Relaxed structures from a DFT study of an O vacancy near the interface of Al2O3 on GaN(0001)

They can include metastable forms and reference structures, such as a clean host or a free molecule. Learned potentials proposed many of the starting structures, and made any amorphous part.

A periodic cell (Al52Ga75H4N75O78, charge +2), relaxed in r2SCAN:
284
Lattice="11.4785 0 0 -0.4415 11.47 0 -0.3313 -0.3754 23.6772" pbc="T T T"
N 4.818 6.332 0.002
N 0.833 10.086 0.022
N 8.777 2.459 0.081
N 2.563 4.016 0.052
N 10.979 4.779 0.083
N 3.987 9.361 0.094
N 6.568 0.198 0.25
N 0.375 1.692 0.175
N 1.718 7.066 0.213
N 7.006 8.6 0.235
N 10.071 7.833 0.267
N 9.203 10.897 0.307
Ga 5.188 1.509 0.689
Ga 2.194 2.21 0.713
Ga 7.398 3.765 0.663
Ga 4.358 4.516 0.677
Ga 2.594 10.62 0.718
Ga 10.515 3.012 0.763
Ga 1.251 5.249 0.778
Ga 9.625 6.005 0.8
Ga 6.588 6.76 0.765
Ga 3.522 7.58 0.755
Ga 0.38 8.355 0.824
Ga 11.028 11.348 0.813
Ga 8.333 0.746 0.865
Ga 8.76 9.091 0.944
Ga 5.684 9.873 0.866
N 7.429 3.746 2.643
N 4.344 4.521 2.644
N 5.214 1.464 2.659
N 2.145 2.214 2.665
N 10.532 2.979 2.705
N 1.256 5.273 2.714
N 9.645 6.024 2.738
N 6.558 6.798 2.707
N 3.474 7.574 2.696
N 2.58 10.624 2.676
N 10.993 11.385 2.74
N 8.32 0.703 2.778
N 0.385 8.337 2.751
N 8.763 9.101 2.835
N 5.672 9.874 2.775
Ga 3.462 0.942 3.34
Ga 5.665 3.243 3.317
Ga 2.587 3.995 3.338
Ga 4.788 6.289 3.345
Ga 6.535 0.207 3.383
Ga 0.387 1.711 3.365
Ga 8.757 2.5 3.371
Ga 10.976 4.756 3.384
Ga 7.872 5.513 3.357
Ga 1.71 7.051 3.374
Ga 10.1 7.804 3.407
Ga 6.983 8.58 3.413
Ga 3.893 9.358 3.375
Ga 0.834 10.117 3.4
Ga 9.217 10.902 3.418
N 6.539 0.192 5.321
N 3.446 0.939 5.294
N 0.372 1.701 5.314
N 8.762 2.48 5.319
N 5.663 3.237 5.273
N 2.568 3.993 5.295
N 10.968 4.755 5.331
N 7.871 5.527 5.299
N 4.779 6.3 5.292
N 1.691 7.049 5.321
N 10.09 7.813 5.344
N 6.987 8.595 5.346
N 3.886 9.361 5.317
N 0.811 10.112 5.339
N 9.21 10.891 5.354
Ga 7.425 3.747 5.946
Ga 4.335 4.51 5.923
Ga 6.549 6.801 5.95
Ga -0.06 -0.077 6
Ga 8.31 0.691 5.97
Ga 5.205 1.46 5.95
Ga 2.13 2.211 5.97
Ga 10.532 2.969 5.981
Ga 1.252 5.267 5.981
Ga 9.635 6.028 5.966
Ga 3.453 7.573 5.954
Ga 0.374 8.326 5.991
Ga 8.769 9.098 5.98
Ga 5.652 9.877 5.966
Ga 2.568 10.636 5.983
N 8.305 0.673 7.917
N 5.187 1.457 7.897
N 2.113 2.206 7.931
N 10.534 2.955 7.939
N 7.427 3.744 7.89
N 4.324 4.518 7.864
N 9.623 6.025 7.912
N 6.552 6.816 7.89
N 3.44 7.581 7.901
N 0.366 8.319 7.943
N 8.779 9.095 7.927
N 5.642 9.884 7.913
N 2.55 10.635 7.931
N -0.057 -0.09 7.954
N 1.235 5.265 7.953
Ga 8.748 2.458 8.535
Ga 5.647 3.244 8.5
Ga 2.585 3.981 8.547
Ga 7.856 5.531 8.549
Ga 4.778 6.305 8.491
Ga 6.991 8.618 8.516
Ga 6.522 0.207 8.56
Ga 3.433 0.939 8.594
Ga 0.368 1.676 8.632
Ga 10.921 4.753 8.571
Ga 1.693 7.06 8.579
Ga 10.081 7.792 8.583
Ga 3.874 9.367 8.556
Ga 0.807 10.09 8.621
Ga 9.208 10.885 8.579
N 5.638 3.267 10.424
N 4.781 6.326 10.415
N 6.492 0.245 10.514
N 8.741 2.457 10.472
N 2.604 3.977 10.517
N 10.884 4.747 10.547
N 7.823 5.535 10.509
N 10.078 7.757 10.542
N 6.996 8.659 10.452
N 3.853 9.377 10.506
N 9.222 10.89 10.53
N 3.399 0.934 10.556
N 0.357 1.645 10.637
N 1.704 7.035 10.569
N 0.808 10.031 10.592
Ga 7.397 3.726 11.043
Ga 1.229 5.222 11.001
Ga 10.475 2.933 11.122
Ga 4.379 4.563 11.071
Ga 6.515 6.861 11.059
Ga 3.495 7.583 11.112
Ga 8.779 9.11 11.086
Ga 5.642 9.914 11.061
Ga 8.287 0.676 11.171
Ga 5.155 1.532 11.164
Ga 2.129 2.225 11.24
Ga 0.346 8.247 11.247
Ga 2.54 10.626 11.228
Ga 9.541 6.018 11.257
Ga -0.509 11.284 11.297
H 8.336 0.653 12.709
O 1.09 5.047 12.839
O 6.569 7.334 12.839
O 4.803 1.981 12.917
O 7.315 3.398 12.878
O 4.747 4.797 12.926
O 3.862 7.476 12.93
O 9.056 8.953 12.927
O 5.356 9.93 12.891
O 1.791 2.478 13.1
O 10.365 3.017 13.066
O 9.023 6.111 13.127
O -0.263 10.735 13.108
O 2.552 10.859 13.143
O 0.216 7.89 13.177
Al 8.131 7.643 13.642
Al 5.582 3.346 13.706
Al 0.449 3.622 13.783
Al 5.301 8.311 13.816
Al 8.72 2.894 13.86
Al 0.807 6.398 13.925
Al 4.175 10.782 13.918
Al 3.977 6.034 13.971
Al 10.555 9.219 14.046
Al 1.084 11.21 14.327
Al 2.733 2.483 14.616
O 8.585 1.339 14.773
O -0.335 5.253 14.804
O 2.366 6.209 14.807
Al 9.306 5.707 14.898
O 6.945 8.538 14.869
O 5.394 0.47 14.978
O 4.027 3.668 15.02
O 4.264 9.356 15.006
O 5.038 6.814 15.143
O 9.637 7.588 15.114
O 0.27 0.833 15.18
O 6.562 2.995 15.217
O 8.97 3.968 15.21
O 9.409 10.197 15.225
O 2.87 0.839 15.329
O 0.699 9.704 15.273
Al 10.025 0.453 15.406
O 1.219 3.211 15.431
Al 6.912 1.181 15.503
O 7.512 5.892 15.648
Al 7.939 9.557 15.934
Al 6.493 7.255 16.163
Al 7.432 4.189 16.284
O 7.151 11.014 16.443
Al 4.392 0.848 16.476
Al -0.201 4.925 16.581
Al 2.359 6.452 16.558
Al 0.509 1.903 16.651
Al 4.337 3.976 16.74
Al 4.046 9.102 16.689
O 2.523 8.189 16.897
Al 0.953 9.188 16.919
O 10.176 1.2 17.005
O 9.709 5.767 16.975
Al 9.631 7.563 16.998
O 6.089 1.425 17.14
O 0.736 6.269 17.054
O 7.966 8.205 17.099
O 3.777 2.39 17.317
O 5.911 4.532 17.39
O 3.971 10.734 17.442
O -0.253 3.411 17.505
O 3.28 5.253 17.483
O 5.34 8.023 17.492
O 10.769 8.853 17.473
O 8.409 3.762 17.82
Al 7.013 0.241 17.921
Al 9.497 2.437 18.032
O 1.332 1.408 18.175
O 1.574 9.888 18.493
Al 9.077 5.337 18.682
O 8.294 0.993 18.881
Al 3.368 2.358 19.033
O 9.702 7.193 19.025
Al 1.513 -0.011 19.231
Al 5.945 4.606 19.201
Al 4.938 7.675 19.165
Al 10.166 9.211 19.171
O 2.116 3.66 19.318
Al 4.029 10.698 19.33
O 5.823 10.841 19.282
O -0.612 10.913 19.341
Al 0.285 3.347 19.366
Al 2.89 5.301 19.359
O 3.708 8.857 19.448
Al 9.911 0.415 19.523
O 3.341 0.627 19.548
O 10.713 4.889 19.462
O 4.686 5.997 19.54
O 1.699 6.647 19.493
O 8.611 10.136 19.461
O 10.426 2.139 19.55
Al 1.895 8.454 19.643
O 4.879 3.233 19.682
O 7.547 5.298 19.689
Al -0.177 6.616 19.787
O 0.108 8.467 20.095
Al 7.25 11.016 20.268
O 1.579 -0.267 21.155
O 9.096 0.497 21.298
O 6.718 1.839 21.317
O 0.537 3.534 21.29
O 3.071 5.112 21.264
O 3.982 10.694 21.292
O 5.113 7.769 21.365
O 3.419 2.281 21.507
O 8.925 3.842 21.543
O 5.888 4.691 21.482
O 10.764 6.272 21.532
O 2.084 8.664 21.453
Al 5.285 2.863 21.559
Al 7.633 5.189 21.642
O 7.986 7.048 21.639
O 7.184 9.858 21.641
Al 3.15 0.475 21.71
O 10.048 9.234 21.74
Al 4.573 5.879 21.796
Al 0.505 9.584 21.767
Al 8.324 2.138 21.897
Al 2.241 3.633 21.854
Al 10.612 4.473 21.873
Al 3.724 9.063 21.919
Al 9.658 7.505 22.122
Al 6.731 8.217 22.096
Al 8.822 10.405 22.199
H 0.058 1.302 22.831
H 6.249 -0.199 22.908
H 1.372 6.714 22.87
N 5.309 2.875 23.602
N 3.126 0.524 23.652
N 7.575 5.163 23.669

A periodic cell (Al52Ga75H4N75O78, charge +2), relaxed in r2SCAN:
284
Lattice="11.4785 0 0 -0.4415 11.47 0 -0.3313 -0.3754 23.6772" pbc="T T T"
N 7.863 5.486 0.025
N 8.744 2.446 0.107
N 2.536 3.996 0.051
N 10.953 4.763 0.119
N 4.777 6.308 0.065
N 3.954 9.331 0.104
N 0.825 10.063 0.056
N 9.105 10.85 0.116
N 6.538 0.168 0.208
N 0.339 1.669 0.167
N 1.686 7.044 0.239
N 6.967 8.573 0.18
N 10.034 7.801 0.299
Ga 5.167 1.487 0.689
Ga 2.163 2.181 0.69
Ga 7.362 3.722 0.683
Ga 4.319 4.478 0.71
Ga 2.57 10.603 0.739
Ga 10.932 11.312 0.729
Ga 8.314 0.703 0.806
Ga 10.48 2.989 0.773
Ga 1.228 5.222 0.795
Ga 9.581 5.976 0.817
Ga 6.562 6.726 0.781
Ga 3.481 7.562 0.787
Ga 0.342 8.33 0.839
Ga 5.659 9.85 0.842
Ga 8.722 9.097 0.889
N 8.29 0.677 2.742
N 5.187 1.442 2.663
N 2.112 2.192 2.657
N 10.498 2.964 2.717
N 7.393 3.726 2.67
N 4.308 4.501 2.676
N 1.224 5.255 2.735
N 6.527 6.784 2.721
N 3.438 7.559 2.725
N 2.549 10.605 2.693
N 10.934 11.359 2.687
N 9.605 6.004 2.759
N 0.348 8.316 2.766
N 8.722 9.09 2.8
N 5.642 9.853 2.76
Ga 3.43 0.927 3.335
Ga 0.347 1.68 3.339
Ga 5.634 3.222 3.329
Ga 2.549 3.972 3.348
Ga 6.513 0.186 3.368
Ga 8.721 2.471 3.362
Ga 10.939 4.74 3.393
Ga 7.836 5.491 3.374
Ga 4.757 6.273 3.36
Ga 1.672 7.035 3.389
Ga 10.053 7.794 3.4
Ga 6.955 8.567 3.409
Ga 3.866 9.345 3.381
Ga 0.785 10.106 3.379
Ga 9.175 10.882 3.402
N 6.51 0.178 5.316
N 3.413 0.929 5.293
N 0.333 1.684 5.302
N 8.722 2.467 5.322
N 5.631 3.228 5.29
N 2.533 3.983 5.312
N 10.928 4.748 5.346
N 7.832 5.516 5.323
N 4.749 6.291 5.312
N 1.655 7.041 5.34
N 10.046 7.805 5.349
N 3.858 9.349 5.328
N 0.769 10.101 5.329
N 9.17 10.876 5.346
N 6.955 8.584 5.35
Ga 5.174 1.448 5.939
Ga 4.305 4.5 5.933
Ga 11.377 -0.09 5.989
Ga 8.278 0.68 5.969
Ga 2.09 2.196 5.96
Ga 10.494 2.958 5.971
Ga 7.393 3.737 5.963
Ga 1.212 5.259 5.987
Ga 9.594 6.022 5.98
Ga 6.518 6.795 5.97
Ga 3.419 7.562 5.962
Ga 0.33 8.318 5.991
Ga 8.73 9.089 5.991
Ga 5.625 9.867 5.971
Ga 2.529 10.623 5.967
N -0.101 -0.101 7.948
N 8.277 0.672 7.924
N 5.156 1.456 7.888
N 2.076 2.199 7.927
N 10.494 2.956 7.935
N 7.394 3.748 7.924
N 4.3 4.519 7.883
N 9.577 6.028 7.936
N 6.521 6.819 7.923
N 3.406 7.572 7.916
N 8.736 9.091 7.947
N 5.616 9.883 7.926
N 2.51 10.622 7.92
N 1.193 5.266 7.966
N 0.321 8.309 7.956
Ga 8.717 2.455 8.55
Ga 5.614 3.232 8.513
Ga 2.55 3.982 8.527
Ga 4.75 6.308 8.512
Ga 3.842 9.364 8.544
Ga 6.493 0.216 8.553
Ga 3.406 0.926 8.563
Ga 0.32 1.67 8.606
Ga 10.875 4.753 8.579
Ga 7.819 5.536 8.595
Ga 1.656 7.059 8.589
Ga 10.035 7.792 8.611
Ga 6.955 8.617 8.555
Ga 0.765 10.084 8.612
Ga 9.17 10.879 8.596
N 4.759 6.34 10.45
N 6.46 0.284 10.505
N 3.379 0.916 10.525
N 8.714 2.461 10.494
N 5.603 3.251 10.455
N 2.577 3.984 10.492
N 6.949 8.674 10.512
N 3.83 9.382 10.496
N 0.306 1.64 10.603
N 10.832 4.759 10.559
N 7.778 5.551 10.587
N 1.677 7.038 10.601
N 10.021 7.766 10.581
N 0.767 10.025 10.584
N 9.182 10.887 10.554
Ga 1.188 5.211 10.991
Ga 5.597 9.972 11.049
Ga 2.09 2.206 11.126
Ga 10.45 2.94 11.138
Ga 7.367 3.719 11.069
Ga 4.352 4.563 11.055
Ga 6.478 6.887 11.148
Ga 3.471 7.606 11.116
Ga 8.252 0.683 11.199
Ga 5.099 1.526 11.179
Ga 8.735 9.122 11.156
Ga 2.504 10.611 11.203
Ga 9.505 6.035 11.333
Ga 0.298 8.246 11.259
Ga -0.539 11.284 11.293
H 8.265 0.618 12.735
O 1.014 4.981 12.815
O 7.301 3.343 12.898
O 4.814 4.804 12.9
O 3.959 7.567 12.948
O 5.307 10.153 12.881
O 4.685 1.945 13.004
O 1.85 2.384 12.963
O 6.536 7.434 12.967
O 8.988 8.988 13.019
O 10.404 2.993 13.1
O -0.288 10.725 13.11
O 2.522 10.785 13.089
O 0.111 7.841 13.168
O 9.013 6.173 13.251
Al 0.575 3.491 13.73
Al 5.294 8.589 13.731
Al 5.613 3.314 13.759
Al 8.113 7.672 13.794
Al 8.747 2.942 13.905
Al 3.999 6.05 13.872
Al 0.766 6.358 13.89
Al 4.092 11.032 14
Al 10.541 9.259 14.074
Al 1.128 11.058 14.311
Al 2.982 2.328 14.354
O 2.376 6.188 14.61
O 8.715 1.375 14.784
O 4.132 3.606 14.949
O -0.306 5.324 14.893
O 5.619 0.491 15.04
Al 9.359 5.775 15.046
O 4.313 9.459 15.007
O 3.193 0.674 15.143
O 6.839 8.499 15.116
O 0.515 0.729 15.236
O 8.898 4.083 15.199
O 0.697 9.511 15.198
O 6.634 2.973 15.26
O 1.468 3.098 15.252
O 9.363 7.701 15.311
O 9.455 10.279 15.277
Al 10.221 0.541 15.385
O 4.693 6.538 15.442
Al 7.099 1.186 15.602
O 7.471 5.972 15.912
Al 7.995 9.597 16.012
Al 6.191 7.109 16.166
Al 7.424 4.197 16.338
Al 2.719 6.551 16.313
Al 4.599 0.891 16.511
O 7.285 11.091 16.527
Al 0.754 2.075 16.603
Al 4.317 4.001 16.667
Al 0.009 5.257 16.658
O 0.918 6.773 16.703
Al 4.175 9.246 16.712
O 10.431 1.621 16.779
Al 0.984 8.705 16.758
O 2.775 8.239 16.858
O 9.828 5.858 17.007
O 3.9 2.393 17.242
O 6.235 1.454 17.264
Al 9.498 7.617 17.273
O 5.879 4.505 17.393
O 3.159 5.202 17.398
O 10.779 8.806 17.435
O 0.275 3.728 17.478
O 4.084 10.808 17.519
O 5.4 8.022 17.562
O 8.012 8.666 17.611
O 8.502 3.806 17.787
Al 9.517 2.424 18.002
Al 7.195 0.308 18.064
O 1.699 1.461 18.055
O 1.421 9.766 18.429
O 8.578 1.085 18.72
Al 9.071 5.292 18.733
Al 3.338 2.313 18.914
Al 10.75 9.64 18.967
Al 1.761 0.016 19.106
O 9.55 7.086 19.084
O 6.134 10.476 19.116
O 0.03 -0.133 19.22
Al 5.888 4.545 19.203
Al 4.824 7.61 19.185
Al 0.352 3.511 19.347
Al 2.852 5.301 19.324
Al 7.608 9.427 19.273
O 10.555 2.297 19.439
O 2.182 3.644 19.406
O 4.608 5.933 19.425
O 1.62 6.643 19.411
O 3.694 8.885 19.448
Al 4.274 10.671 19.405
O 10.731 4.955 19.457
O 9.108 10.193 19.517
O 3.502 0.578 19.568
Al 1.888 8.44 19.649
Al 9.987 0.587 19.71
O 4.838 3.185 19.678
O 7.498 5.197 19.695
Al -0.276 6.675 19.849
O 0.092 8.501 20.085
O 7.388 9.378 21.139
O 1.254 11.091 21.116
O 6.738 2.003 21.329
O 0.54 3.598 21.297
O 3.024 5.16 21.277
O 5.066 7.666 21.338
O 4.104 10.643 21.312
O 9.342 0.621 21.393
O 5.814 4.708 21.496
O 2.088 8.582 21.459
O 3.417 2.253 21.559
Al 5.249 2.871 21.559
O 8.959 3.823 21.559
O 10.785 6.287 21.576
Al 3.203 0.439 21.709
Al 7.603 5.077 21.661
O 8.012 6.875 21.679
Al 2.243 3.629 21.83
O 10.116 9.199 21.828
Al 0.523 9.551 21.824
Al 8.348 2.095 21.909
Al 10.614 4.479 21.918
Al 4.511 5.852 21.886
Al 3.718 9.021 21.935
Al 8.773 10.367 21.91
Al 6.735 8.041 22.052
Al 9.644 7.494 22.156
H -0.021 1.305 22.823
H 6.198 -0.211 22.862
H 1.347 6.686 22.896
N 5.272 2.858 23.634
N 3.114 0.487 23.653

A periodic cell (Al52Ga75H4N75O78, charge +2), relaxed in r2SCAN:
284
Lattice="11.4785 0 0 -0.4415 11.47 0 -0.3313 -0.3754 23.6772" pbc="T T T"
N 3.4 0.896 0.005
N 7.859 5.547 -0.002
N 8.688 2.465 0.117
N 2.513 4.013 0.051
N 10.917 4.77 0.087
N 4.778 6.319 0.051
N 0.806 10.085 0.051
N 9.107 10.874 0.092
N 0.308 1.692 0.168
N 1.672 7.059 0.224
N 3.939 9.353 0.167
N 10.021 7.819 0.305
N 6.946 8.604 0.267
N 6.506 0.185 0.405
Ga 5.128 1.514 0.732
Ga 2.12 2.205 0.716
Ga 7.345 3.773 0.687
Ga 4.303 4.504 0.694
Ga 10.905 11.326 0.725
Ga 10.451 3.004 0.77
Ga 1.195 5.239 0.779
Ga 9.576 6.003 0.82
Ga 6.554 6.766 0.794
Ga 3.471 7.564 0.793
Ga 0.331 8.353 0.835
Ga 2.54 10.621 0.766
Ga 8.33 0.701 0.852
Ga 8.721 9.137 0.902
Ga 5.632 9.841 0.96
N 5.168 1.467 2.691
N 2.096 2.208 2.669
N 10.484 2.976 2.709
N 7.381 3.746 2.661
N 4.301 4.511 2.657
N 1.211 5.265 2.716
N 6.522 6.793 2.731
N 3.431 7.564 2.726
N 2.54 10.622 2.711
N 10.928 11.373 2.687
N 8.293 0.691 2.777
N 9.601 6.015 2.754
N 0.346 8.33 2.759
N 8.723 9.107 2.813
N 5.627 9.857 2.849
Ga 0.333 1.691 3.346
Ga 5.623 3.243 3.341
Ga 2.541 3.987 3.344
Ga 6.506 0.207 3.395
Ga 3.415 0.943 3.359
Ga 8.714 2.489 3.372
Ga 10.934 4.748 3.391
Ga 7.833 5.505 3.379
Ga 4.751 6.281 3.361
Ga 1.664 7.042 3.386
Ga 10.054 7.807 3.398
Ga 6.961 8.572 3.435
Ga 3.843 9.349 3.413
Ga 0.775 10.121 3.386
Ga 9.179 10.894 3.425
N 6.511 0.192 5.334
N 3.414 0.938 5.308
N 0.336 1.691 5.303
N 8.726 2.474 5.323
N 5.633 3.235 5.29
N 2.537 3.989 5.301
N 10.937 4.749 5.336
N 7.841 5.518 5.318
N 4.751 6.293 5.306
N 1.658 7.043 5.329
N 10.057 7.808 5.341
N 3.853 9.354 5.346
N 0.773 10.109 5.331
N 6.964 8.589 5.365
N 9.177 10.886 5.359
Ga 4.306 4.504 5.934
Ga 11.385 -0.083 5.998
Ga 8.281 0.687 5.981
Ga 5.176 1.457 5.957
Ga 2.092 2.207 5.968
Ga 10.499 2.963 5.976
Ga 7.396 3.74 5.964
Ga 1.219 5.262 5.985
Ga 9.607 6.024 5.973
Ga 6.523 6.795 5.963
Ga 3.421 7.562 5.964
Ga 0.341 8.323 5.986
Ga 8.745 9.093 5.99
Ga 5.627 9.875 5.975
Ga 2.529 10.631 5.984
N -0.082 -0.098 7.948
N 8.284 0.67 7.932
N 5.167 1.458 7.902
N 2.089 2.204 7.93
N 10.509 2.952 7.934
N 7.404 3.737 7.911
N 4.311 4.512 7.873
N 9.605 6.019 7.92
N 6.537 6.811 7.901
N 3.421 7.57 7.905
N 0.346 8.312 7.94
N 8.765 9.091 7.935
N 5.628 9.887 7.924
N 2.525 10.629 7.93
N 1.214 5.262 7.954
Ga 8.732 2.454 8.549
Ga 5.626 3.236 8.522
Ga 2.568 3.983 8.539
Ga 4.764 6.301 8.495
Ga 6.978 8.613 8.518
Ga 3.856 9.359 8.545
Ga 6.499 0.215 8.575
Ga 3.416 0.934 8.579
Ga 0.338 1.669 8.616
Ga 10.904 4.746 8.577
Ga 7.841 5.524 8.562
Ga 1.674 7.055 8.582
Ga 10.065 7.786 8.59
Ga 0.782 10.083 8.615
Ga 9.189 10.881 8.589
N 4.784 6.324 10.414
N 6.463 0.271 10.537
N 3.389 0.927 10.54
N 8.736 2.454 10.488
N 5.625 3.255 10.457
N 2.604 3.983 10.501
N 7.819 5.524 10.526
N 10.072 7.75 10.548
N 6.997 8.656 10.451
N 3.851 9.368 10.489
N 9.211 10.888 10.54
N 0.33 1.632 10.606
N 10.883 4.739 10.556
N 1.702 7.03 10.571
N 0.796 10.021 10.582
Ga 1.227 5.217 11.007
Ga 5.64 9.918 11.029
Ga 10.474 2.926 11.136
Ga 7.392 3.715 11.06
Ga 4.376 4.571 11.082
Ga 6.517 6.858 11.064
Ga 3.495 7.579 11.108
Ga 8.778 9.108 11.096
Ga 8.273 0.674 11.187
Ga 5.101 1.548 11.204
Ga 2.101 2.218 11.157
Ga 2.535 10.609 11.195
Ga 9.543 6.01 11.266
Ga 0.343 8.237 11.251
Ga -0.511 11.276 11.299
H 8.324 0.638 12.723
O 1.121 5.032 12.846
O 6.621 7.335 12.844
O 7.32 3.345 12.894
O 4.828 4.835 12.915
O 3.913 7.468 12.914
O 9.096 8.965 12.935
O 5.407 9.94 12.851
O 4.628 2.095 12.993
O 1.808 2.435 12.989
O 10.407 2.996 13.084
O 9.064 6.114 13.144
O -0.218 10.728 13.109
O 2.6 10.829 13.088
O 0.241 7.874 13.177
Al 8.182 7.651 13.652
Al 5.632 3.381 13.752
Al 0.541 3.567 13.772
Al 5.354 8.326 13.766
Al 8.755 2.875 13.882
Al 0.838 6.383 13.934
Al 4.221 10.803 13.878
Al 4.032 6.041 13.978
Al 10.604 9.219 14.053
Al 2.975 2.431 14.343
Al 1.175 11.177 14.307
O 8.667 1.306 14.772
O -0.284 5.252 14.847
O 2.413 6.223 14.8
O 5.56 0.455 14.893
Al 9.352 5.708 14.915
O 6.999 8.564 14.867
O 4.289 9.346 14.898
O 4.122 3.732 14.993
O 9.672 7.608 15.129
O 0.448 0.79 15.197
O 3.061 0.821 15.178
O 8.981 3.984 15.199
O 5.07 6.857 15.162
O 9.491 10.237 15.24
O 6.623 2.955 15.253
O 1.424 3.156 15.306
O 0.782 9.661 15.264
Al 10.182 0.501 15.377
Al 7.035 1.124 15.558
O 7.538 5.899 15.672
Al 8.018 9.578 15.929
Al 6.556 7.286 16.157
Al 7.465 4.186 16.293
Al 4.504 0.875 16.357
Al 2.388 6.479 16.542
Al 4.108 9.043 16.545
O 7.222 10.981 16.542
Al 0.674 2.022 16.593
Al -0.146 5.061 16.634
Al 4.341 3.99 16.726
O 10.343 1.486 16.829
O 2.609 8.198 16.917
Al 0.998 9.145 16.917
O 9.731 5.797 16.991
O 0.729 6.499 16.981
Al 9.684 7.595 17.031
O 8.016 8.235 17.107
O 6.143 1.336 17.155
O 3.926 10.703 17.203
O 3.854 2.376 17.263
O 5.916 4.522 17.402
O 0.104 3.579 17.505
O 3.241 5.242 17.485
O 5.383 8.064 17.472
O 10.805 8.909 17.504
O 8.47 3.778 17.817
Al 9.462 2.362 18.034
Al 7.086 0.207 18.051
O 1.548 1.436 18.145
O 1.676 9.926 18.524
O 8.434 1.049 18.744
Al 9.068 5.343 18.683
Al 3.242 2.278 18.909
Al 3.801 10.637 18.944
O 9.712 7.234 19.024
Al 4.925 7.678 19.112
Al 1.472 0.015 19.235
Al 5.921 4.59 19.209
Al 10.189 9.281 19.203
O -0.65 11.023 19.191
O 5.58 10.967 19.294
Al 0.285 3.433 19.352
O 2.144 3.657 19.393
Al 2.892 5.303 19.384
O 10.505 2.173 19.475
O 10.69 4.936 19.463
O 4.679 6.01 19.514
O 1.684 6.657 19.52
O 3.734 8.886 19.478
O 3.372 0.57 19.611
Al 9.827 0.439 19.703
O 4.876 3.184 19.704
O 7.528 5.302 19.7
Al 1.905 8.462 19.695
Al -0.214 6.655 19.828
O 8.746 10.124 19.904
O 0.129 8.52 20.112
Al 6.251 -0.176 20.993
O 1.551 -0.267 21.153
O 0.498 3.593 21.291
O 3.071 5.126 21.286
O 9.289 0.699 21.426
O 6.584 1.566 21.399
O 5.035 7.75 21.45
O 8.835 3.81 21.546
O 5.853 4.673 21.491
O 10.689 6.275 21.547
O 2.11 8.747 21.475
O 3.372 2.271 21.554
Al 5.173 2.869 21.567
O 4.153 10.78 21.555
Al 7.591 5.215 21.655
O 7.917 7.113 21.656
O 6.853 9.993 21.675
Al 3.099 0.487 21.755
Al 2.199 3.647 21.842
O 10.079 9.197 21.833
Al 0.463 9.587 21.814
Al 8.694 10.397 21.795
Al 8.314 2.086 21.946
Al 10.545 4.466 21.88
Al 4.551 5.888 21.863
Al 3.733 9.061 22.013
Al 6.648 8.272 22.131
Al 9.608 7.521 22.167
H -0.048 1.321 22.824
H 1.335 6.702 22.881
H 6.217 -0.344 23.092
N 5.265 2.866 23.596
